Relaxed crystal structures

Au2GaBS4 (I-4), relaxed in HSE06:
{"group": "I-4", "cell": {"a": 5.481, "c": 9.861}, "sites": [["Au", "2a", 0, 0, 0], ["Au", "2c", 0, 0.5, 0.25], ["Ga", "2b", 0, 0, 0.5], ["B", "2d", 0, 0.5, 0.75], ["S", "8g", 0.1905, 0.2809, 0.6381]]}

Zn2AuBS4 (I-42m), relaxed in HSE06:
{"group": "I-42m", "cell": {"a": 5.386, "c": 9.861}, "sites": [["Au", "2a", 0, 0, 0], ["B", "2b", 0, 0, 0.5], ["Zn", "4d", 0, 0.5, 0.25], ["S", "8i", 0.2947, 0.2947, 0.1154]]}

Mg2AuBS4 (I-42m), relaxed in HSE06:
{"group": "I-42m", "cell": {"a": 5.481, "c": 10.194}, "sites": [["Au", "2a", 0, 0, 0], ["B", "2b", 0, 0, 0.5], ["Mg", "4d", 0, 0.5, 0.25], ["S", "8i", 0.2972, 0.2972, 0.1108]]}

Mg2AuAlS4 (I-42m), relaxed in HSE06:
{"group": "I-42m", "cell": {"a": 5.665, "c": 10.842}, "sites": [["Au", "2a", 0, 0, 0], ["Al", "2b", 0, 0, 0.5], ["Mg", "4d", 0, 0.5, 0.25], ["S", "8i", 0.2716, 0.2716, 0.1218]]}

CuMg2AlS4 (I-42m), relaxed in HSE06:
{"group": "I-42m", "cell": {"a": 5.515, "c": 10.889}, "sites": [["Cu", "2a", 0, 0, 0], ["Al", "2b", 0, 0, 0.5], ["Mg", "4d", 0, 0.5, 0.25], ["S", "8i", 0.2588, 0.2588, 0.116]]}
